Relaxed structures: amorphous Si54N46 at 2.952 g/cm³

A learned potential made each cell by melting and quenching, and DFT then relaxed it at 0 K.

A cell of the glass, at a fixed density (46 N and 54 Si atoms), relaxed in r2SCAN+rVV10:
100
Lattice="10.6723 0 0 0 10.6723 0 0 0 10.6723" pbc="T T T"
N 4.318 0.396 0.019
N 5.004 6.146 0.066
Si 4.058 2.106 0.171
N 2.543 4.819 0.329
Si 7.011 3.269 0.394
Si 4.71 7.862 0.369
N 10.106 5.482 0.583
Si 1.236 5.988 0.611
N 5.23 3.391 0.738
N 7.78 9.594 0.655
N 0.22 0.906 0.783
N 0.514 8.953 0.907
Si 4.217 4.894 0.964
Si 1.144 2.363 1.132
Si 6.895 8.106 1.102
Si 6.977 0.407 1.209
N 3.582 8.762 1.349
N 2.829 2.13 1.45
N 8.406 3.207 1.493
Si 4.696 10.279 1.674
Si 9.68 4.32 1.887
Si 1.903 8.571 1.856
Si 10.64 10.304 1.949
N 1.682 6.838 2.05
N 0.485 3.505 2.216
Si 8.344 1.846 2.636
N 4.106 5.537 2.591
Si 3.592 1.319 2.824
N 1.321 9.809 2.957
N 9.668 0.73 3.097
Si 9.289 8.089 3.093
Si 2.552 5.971 3.241
Si 7.136 7.161 3.226
N 6.715 5.431 3.331
N 9.277 4.999 3.434
Si 1.364 4.006 3.699
Si 5.162 4.974 3.824
Si 5.564 8.856 3.776
N 7.869 2.726 4.095
Si 2.199 0.004 4.154
Si 4.805 2.723 4.172
Si 7.861 4.489 4.22
N 10.325 7.302 4.286
Si 10.509 5.591 4.48
Si 9.194 10.635 4.59
N 2.763 7.02 4.652
Si 6.946 10.262 4.945
Si 6.701 1.86 5.112
Si 1.435 1.992 5.19
Si 2.932 8.712 5.221
Si 10.119 8.62 5.36
N 4.929 5.565 5.508
Si 3.314 3.045 5.846
N 2.394 4.576 5.869
N 7.603 5.133 5.895
Si 3.335 6.014 5.949
N 10.36 5.143 6.142
Si 4.905 9.207 6.183
N 9.258 0.554 6.301
N 0.59 2.539 6.7
Si 6.08 5.196 6.745
N 8.952 8.346 6.676
Si 1.222 9.034 6.66
Si 0.993 4.25 6.815
Si 8.142 9.877 6.901
Si 8.92 4.893 7.001
Si 9.761 1.9 7.254
Si 7.101 2.52 7.298
N 8.692 3.246 7.314
Si 4.054 0.418 7.421
N 3.365 6.691 7.546
N 0.79 7.493 7.455
N 5.847 3.678 7.651
Si 4.364 2.735 7.824
Si 9.813 7.528 7.917
Si 4.803 7.623 7.923
N 6.023 6.364 8.048
Si 1.665 0.143 8.113
N 1.478 4.818 8.363
N 9.163 5.972 8.385
Si 1.861 6.521 8.376
N 7.638 10.021 8.583
N 9.473 1.349 8.902
Si 7.744 1.068 9.024
N 3.538 2.866 9.338
N 9.871 8.557 9.313
N 2.098 9.594 9.325
N 4.637 8.469 9.424
Si 3.799 10.001 9.436
Si 2.138 3.846 9.615
Si 0.265 1.303 9.736
Si 6.37 6.011 9.699
Si 8.281 8.965 9.805
N 1.505 7.042 9.965
Si 0.817 8.628 9.982
Si 8.839 5.778 10.085
N 0.921 2.831 10.159
N 7.435 4.713 10.168
N 7.64 7.257 10.255
N 7.064 1.571 10.519

A cell of the glass, at a fixed density (46 N and 54 Si atoms), relaxed in r2SCAN+rVV10:
100
Lattice="10.6723 0 0 0 10.6723 0 0 0 10.6723" pbc="T T T"
Si 1.793 3.974 0.066
N 0.454 7.111 0.149
Si 2.388 10.077 0.108
Si 5.166 8.622 0.229
N 6.352 9.937 0.328
N 6.016 4.781 0.463
N 8.353 8.214 0.498
Si 3.243 2.29 0.754
Si 7.616 5.13 0.957
Si 2.943 5.729 1.096
Si 9.354 0.526 1.156
Si 5.433 3.276 1.286
Si 10.039 3.474 1.297
N 10.413 1.832 1.522
N 8.318 3.693 1.573
Si 0.93 6.773 1.745
N 5.513 7.942 1.768
N 7.797 1.022 1.865
Si 7.317 7.959 1.882
Si 6.527 10.564 1.992
N 7.683 6.313 2.219
Si 2.13 9.909 2.374
Si 3.509 1.079 2.708
Si 7.619 2.514 2.718
Si 4.141 4.747 2.775
Si 10.554 10.062 2.797
Si 0.149 4.875 2.887
Si 4.525 7.085 2.929
N 7.424 9.344 2.932
N 5.188 0.502 2.982
Si 10.613 1.63 3.276
Si 10.575 7.929 3.504
Si 7.98 5.984 3.847
N 9.154 2.367 3.927
Si 2.206 4.541 3.958
Si 3.006 8.466 3.981
N 9.441 5.039 4.121
Si 2.063 2.186 4.223
N 6.568 2.462 4.281
Si 5.684 0.979 4.612
Si 1.537 6.76 4.638
Si 7.909 9.775 4.593
N 6.574 5.464 4.759
Si 8.741 7.742 4.904
Si 9.416 3.602 5.062
Si 5.323 6.754 5.055
Si 6.478 3.846 5.291
N 3.713 9.422 5.283
N 6.416 10.222 5.329
N 1.874 1.207 5.683
N 4.528 1.29 5.834
Si 5.322 8.961 5.889
Si 3.203 0.195 6.095
N 0.143 3.426 6.083
Si 9.191 0.551 6.22
N 8.036 3.882 6.235
N 1.054 6.45 6.251
N 4.145 6.25 6.379
N 5.29 3.812 6.484
N 8.784 7.221 6.529
Si 0.477 1.731 6.56
Si 0.515 4.922 6.961
Si 8.274 5.638 7.099
Si 4.879 2.296 7.175
Si 2.547 6.399 7.17
Si 7.958 2.385 7.418
Si 5.162 5.251 7.389
N 9.731 10.004 7.439
N 5.078 8.662 7.604
N 6.683 6.08 7.679
Si 9.046 8.455 7.716
N 2.005 4.854 7.763
N 3.057 10.471 7.762
N 9.739 5.115 7.905
N 6.355 1.938 8.016
N 3.457 2.459 8.124
N 0.739 1.35 8.268
N 2.4 7.664 8.354
Si 6.279 7.679 8.377
Si 3.586 8.97 8.437
N 7.587 8.758 8.589
Si 2.461 1.157 8.651
Si 2.989 3.972 8.81
N 4.416 4.95 8.885
N 10.022 7.756 8.867
Si 10.483 10.646 8.923
N 8.319 3.065 9.002
Si 9.431 4.34 9.4
Si 0.966 7.973 9.377
Si 6.793 2.403 9.67
N 1.062 9.675 9.703
N 5.611 7.297 9.882
N 9.112 0.083 10.113
Si 7.844 9.519 10.136
N 3.713 9.14 10.188
N 2.713 1.024 10.333
N 8.643 5.605 10.331
Si 4.872 5.798 10.33
N 0.059 3.861 10.411
Si 9.448 7.127 10.374

A cell of the glass, at a fixed density (46 N and 54 Si atoms), relaxed in r2SCAN+rVV10:
100
Lattice="10.6723 0 0 0 10.6723 0 0 0 10.6723" pbc="T T T"
Si 7.17 5.131 0.179
N 6.868 0.967 0.555
N 7.744 3.618 0.62
Si 5.561 6.943 0.637
Si 0.945 10.546 0.717
N 4.124 10.281 0.799
N 10.35 2.539 0.931
Si 3.658 1.3 1.046
N 1.714 8.926 0.951
N 3.286 4.663 1.066
Si 2.729 6.256 1.067
Si 8.918 9.3 1.142
N 1.943 1.144 1.202
N 7.111 6.418 1.413
N 4.031 7.433 1.352
N 9.712 7.792 1.522
N 10.198 10.365 1.645
Si 9.08 3.463 1.669
Si 3.469 9.034 1.789
Si 0.893 2.196 2.106
N 1.373 6.491 2.101
Si 7.024 0.565 2.155
N 9.582 5.071 2.171
Si 8.668 6.571 2.216
Si 0.626 8.04 2.164
N 7.68 9.566 2.309
N 3.999 2.308 2.404
Si 3.161 3.796 2.52
N 1.442 3.699 2.636
Si 0.537 5.15 2.832
Si 8.341 2.115 3.33
N 5.713 0.499 3.373
Si 10.446 10.453 3.366
N 0.621 1.293 3.521
N 3.511 9.429 3.457
N 0.827 9.027 3.613
Si 5.072 2.078 3.747
N 8.554 7.246 3.821
Si 7.641 8.713 3.83
N 3.774 4.57 3.874
Si 3.613 6.303 4.047
N 5.989 8.454 4.176
Si 5.045 9.865 4.237
Si 6.85 3.314 4.489
Si 2.213 9.418 4.618
Si 8.853 0.459 4.829
Si 5.557 6.953 4.915
Si 0.415 5.55 5.102
Si 1.053 1.483 5.175
N 4.134 2.272 5.201
N 8.109 9.606 5.199
N 2.274 0.304 5.343
Si 8.994 6.472 5.361
Si 3.793 3.959 5.491
Si 7.04 5.311 5.531
Si 2.253 6.742 5.775
Si 1.457 3.632 5.937
N 4.855 10.399 5.923
N 2.431 8.457 6.035
Si 3.628 0.959 6.129
Si 7.144 1.932 6.346
Si 10.089 0.918 6.661
Si 4.608 5.899 6.743
N 9.346 7.543 6.721
Si 8.471 9.066 6.752
Si 5.441 9.621 7.368
N 3.086 6.613 7.504
Si 3.438 8.394 7.508
N 9.583 10.144 7.524
Si 8.913 2.617 7.647
N 3.247 1.587 7.733
N 7.015 8.985 7.7
Si 0.063 3.971 7.848
Si 6.48 5.178 7.782
Si 2.298 2.929 8.185
N 0.57 5.602 8.194
Si 10.102 6.922 8.23
Si 6.281 2.931 8.26
Si 2.229 5.72 8.735
Si 4.618 1.608 8.844
N 5.15 10.642 8.79
N 3.124 4.28 8.923
N 0.832 2.876 9.026
Si 8.082 6.234 9.082
N 0.253 8.255 9.061
N 3.046 8.983 9.136
Si 9.979 9.749 9.123
N 8.905 2.016 9.312
Si 7.287 8.41 9.35
N 0.335 0.241 9.851
Si 1.743 8.215 9.914
Si 10.459 1.93 9.987
Si 4.553 9.547 9.954
N 8.573 9.362 10.109
Si 7.42 2.193 10.248
N 2.188 6.599 10.164
N 5.78 8.31 10.225
N 4.112 2.293 10.376
Si 4.135 4.092 10.353
N 5.454 5.295 10.535

A cell of the glass, at a fixed density (46 N and 54 Si atoms), relaxed in r2SCAN+rVV10:
100
Lattice="10.6723 0 0 0 10.6723 0 0 0 10.6723" pbc="T T T"
N 2.993 4.388 0.103
N 2.907 7.281 0.072
N 1.169 9.155 0.121
N 9.148 10.318 0.135
Si 0.779 1.884 0.345
N 6.494 0.227 0.395
N 2.446 1.834 0.437
Si 3.958 1.044 0.548
N 5.349 5.95 0.483
Si 5.534 9.399 0.527
N 3.925 10.013 0.451
Si 8.299 6.739 0.64
Si 0.139 4.056 0.75
Si 7.795 4.382 0.713
Si 1.443 7.426 1.04
N 6.548 3.317 1.45
N 9.254 3.664 1.426
Si 6.515 1.54 1.563
Si 9.387 0.179 1.733
N 0.154 1.144 1.728
Si 2.289 4.041 1.759
N 5.683 8.366 1.907
Si 5.095 6.625 1.982
N 4.822 1.389 2.073
N 8.113 1.247 2.277
Si 8.744 8.04 2.553
Si 2.812 6.13 2.663
N 9.731 9.505 2.71
Si 8.969 2.671 2.821
N 2.441 2.597 2.991
Si 6.283 3.938 3.043
N 6.01 5.623 3.143
Si 1.033 1.564 3.159
Si 6.652 8.802 3.285
Si 4.008 1.984 3.53
N 7.863 3.61 3.763
N 10.3 2.268 3.937
N 1.332 0.069 3.967
N 5.115 3.192 4.124
N 10.302 5.187 4.109
Si 10.059 6.945 4.082
Si 0.067 9.567 4.099
N 2.378 5.882 4.347
N 0.765 7.995 4.265
N 5.971 7.833 4.552
N 3.349 8.744 4.641
Si 6.23 6.176 4.744
Si 7.082 0.287 4.758
Si 8.787 4.597 4.778
N 3.776 0.843 4.877
Si 2.255 7.476 4.966
Si 2.59 10.272 5.025
Si 1.068 5.053 5.131
N 7.819 5.876 5.261
Si 4.852 8.626 5.538
N 9.86 9.905 5.538
Si 10.597 2.511 5.606
N 1.395 3.441 5.72
Si 5.112 0.167 5.833
Si 5.438 3.595 5.838
Si 8.786 7.165 5.934
N 5.336 5.368 6.025
Si 8.247 9.4 5.987
Si 7.563 2.343 6.126
N 9.131 3.44 6.103
N 2.635 7.214 6.611
N 1.745 9.851 6.55
N 0.095 1.4 6.879
Si 0.131 10.369 6.867
N 4.317 2.897 6.979
Si 2.651 3.566 6.99
Si 10.514 6.045 6.972
N 5.268 7.979 7.117
N 5.042 0.148 7.596
Si 5.406 6.259 7.561
Si 2.112 8.512 7.615
Si 2.631 5.802 7.655
Si 9.585 4.105 7.832
Si 5.077 1.775 8.21
Si 4.909 9.202 8.298
Si 8.373 9.314 8.27
N 10.14 9.626 8.312
Si 0.406 2.253 8.353
N 2.036 2.856 8.433
Si 7.314 2.222 8.468
N 6.877 6.07 8.465
N 4.104 5.809 8.59
Si 0.89 6.873 8.735
N 3.25 9.123 8.704
Si 7.624 4.532 9.014
Si 7.237 7.545 9.396
N 0.338 1.083 9.595
N 5.835 8.633 9.671
N 4.426 1.985 9.766
Si 7.777 0.246 9.856
Si 2.99 2.93 9.879
Si 10.637 10.089 9.916
Si 3.911 5.868 10.329
Si 2.831 8.962 10.326
Si 10.472 6.224 10.65

A cell of the glass, at a fixed density (46 N and 54 Si atoms), relaxed in r2SCAN+rVV10:
100
Lattice="10.6723 0 0 0 10.6723 0 0 0 10.6723" pbc="T T T"
N 9.748 4.906 0.038
N 4.916 2.952 0.114
Si 3.294 10.327 0.118
Si 6.621 3.556 0.154
N 1.925 0.692 0.382
Si 10.285 3.294 0.361
N 1.556 6.159 0.404
Si 8.437 5.891 0.692
Si 7.829 1.815 0.89
Si 1.978 7.777 0.937
N 1.222 3.332 0.998
N 7.118 4.896 1.261
N 5.445 7.357 1.308
N 0.707 8.712 1.317
N 8.659 9.634 1.276
N 9.263 2.565 1.529
Si 5.609 9.132 1.473
Si 1.676 1.797 1.625
Si 1.834 4.893 1.563
N 4.286 10.268 1.556
Si 4.392 3.276 1.719
N 3.598 4.814 1.685
N 8.974 7.03 1.938
Si 9.886 8.6 1.879
N 7.002 0.955 2.113
Si 4.309 6.354 2.114
N 3.014 7.441 2.372
N 3.237 2.07 2.48
Si 7.455 9.987 2.515
N 5.747 3.301 2.816
N 0.601 1.3 2.862
Si 3.819 0.376 3.019
Si 6.752 4.806 3
Si 9.963 2.472 3.119
Si 8.066 6.877 3.409
Si 6.384 1.823 3.476
Si 0.782 4.382 3.604
N 5.162 5.81 3.594
N 2.506 10.068 3.616
N 10.211 9.432 3.747
Si 2.87 8.342 3.857
Si 0.86 10.629 3.875
N 5.075 0.838 4.135
Si 2.678 3.02 4.056
Si 5.889 7.282 4.389
N 9.278 7.171 4.629
N 1.504 7.621 4.627
Si 8.532 9.954 4.615
Si 8.415 1.626 4.685
N 4.425 8.258 4.727
Si 4.168 4.725 4.76
Si 10.61 8.229 4.996
Si 1.361 5.949 5.149
Si 7.883 4.377 5.177
N 0.795 0.438 5.526
N 2.96 5.542 5.714
Si 2.021 1.659 5.819
Si 5.008 0.585 5.888
Si 9.118 6.153 5.993
Si 5.83 4.114 6.164
Si 4.994 8.978 6.333
N 0.169 6.171 6.434
N 3.378 0.838 6.507
Si 9.114 2.858 6.486
Si 0.667 3.363 6.52
Si 6.499 7.122 6.628
N 0.123 8.778 6.706
Si 0.255 10.473 7.065
N 8.165 6.945 7.205
Si 5.48 2.292 7.442
Si 7.997 10.108 7.39
Si 3.082 5.538 7.458
N 9.459 0.5 7.637
Si 0.644 7.369 7.616
N 3.866 9.07 7.676
Si 3.158 10.606 7.953
N 8.503 3.036 8.129
Si 5.335 5.767 8.054
N 2.276 7.004 8.094
N 1.447 0.144 8.29
Si 6.943 3.701 8.522
Si 1.62 4.082 8.481
Si 8.663 7.435 8.792
Si 9.111 1.592 8.914
Si 3.501 7.917 8.926
N 8.419 9.108 8.858
N 10.338 7.018 8.997
N 2.445 2.708 9.185
N 4.899 6.933 9.325
N 3.943 0.504 9.407
Si 4.107 2.264 9.359
Si 1.373 1.381 9.541
N 10.51 2.136 9.737
Si 0.405 5.692 9.852
N 8.079 0.872 10.107
N 7.691 6.752 10.054
Si 7.917 9.836 10.339
Si 6.128 7.477 10.389
N 2.935 8.674 10.371
N 6.316 9.201 10.55

A cell of the glass, at a fixed density (46 N and 54 Si atoms), relaxed in r2SCAN+rVV10:
100
Lattice="10.6723 0 0 0 10.6723 0 0 0 10.6723" pbc="T T T"
Si 9.082 4.771 0.045
N 10.131 9.699 0.291
Si 3.71 10.089 0.352
Si 7.202 9.075 0.566
Si 8.36 2.72 0.694
N 1.445 7.662 0.704
Si 10.46 8.035 0.697
Si 0.726 2.363 0.903
N 9.753 1.678 1.084
Si 4.449 5.389 1.23
Si 6.637 6.119 1.347
N 6.268 7.815 1.318
Si 4.021 2.984 1.422
N 10.079 5.214 1.398
Si 1.073 4.745 1.465
Si 9.525 0.024 1.557
Si 4.659 8.367 1.66
N 7.856 10.2 1.763
N 3.767 6.897 1.89
Si 2.4 1.351 2.084
Si 2.132 7.251 2.244
N 9.874 7.694 2.371
Si 7.645 3.737 2.603
N 7.686 5.562 2.58
Si 9.366 6.041 2.702
Si 5.784 2.323 2.78
N 1.663 5.652 2.897
Si 6.798 0.163 3
N 10.241 10.367 3.154
N 1.718 8.624 3.311
Si 10.649 8.713 3.575
Si 2.595 10.191 3.593
Si 4.793 9.312 3.756
Si 1.365 2.186 4.133
N 10.217 2.348 4.242
N 7.888 0.597 4.304
N 5.009 2.55 4.333
Si 9.132 3.749 4.319
N 9.795 5.432 4.299
Si 9.614 0.748 4.362
Si 2.411 5.066 4.391
N 5.463 5.81 4.426
Si 4.491 4.247 4.545
N 2.029 0.604 4.9
N 1.668 3.639 5.14
Si 4.533 7.202 5.13
N 10.172 8.214 5.187
Si 6.849 5.497 5.412
N 7.785 3.993 5.458
Si 9.529 6.608 5.559
N 7.814 6.877 5.601
N 2.951 6.345 5.679
Si 7.189 0.268 5.828
Si 5.056 1.537 5.783
N 10.074 0.296 5.991
Si 2.932 0.669 6.378
Si 9.694 9.346 6.443
N 5.403 8.122 6.523
N 7.909 9.451 6.485
Si 1.281 3.275 6.775
Si 4.674 4.207 6.819
Si 7.137 7.923 6.791
N 7.846 1.584 6.923
Si 7.153 3.249 6.9
N 6.023 5.291 6.918
N 5.516 2.685 7.035
N 10.236 3.057 7.105
Si 9.605 1.454 7.183
N 9.98 6.085 7.16
N 2.124 1.872 7.322
Si 2.994 5.604 7.356
Si 4.969 9.524 7.37
N 3.34 9.959 7.45
Si 9.509 4.511 7.849
N 1.684 4.567 7.811
N 10.332 8.852 7.976
N 7.856 4.17 8.196
N 7.341 7.185 8.353
N 6.115 10.311 8.361
Si 7.505 0.796 8.531
Si 6.691 5.522 8.542
Si 10.653 7.16 8.469
N 9.275 0.599 8.674
N 3.435 6.416 8.821
Si 2.178 1.56 9.054
Si 2.569 9.38 9.07
N 1.386 0.01 9.16
Si 10.437 10.129 9.26
Si 1.14 4.307 9.441
N 10.154 4.709 9.39
Si 4.546 5.224 9.57
Si 4.307 2.757 9.802
Si 1.995 6.986 9.771
N 1.149 2.638 9.88
Si 8.087 7.43 9.873
N 9.768 7.304 9.977
Si 6.52 1.977 10.155
Si 5.749 10.46 10.155
N 7.646 5.833 10.545
N 1.862 5.256 10.638
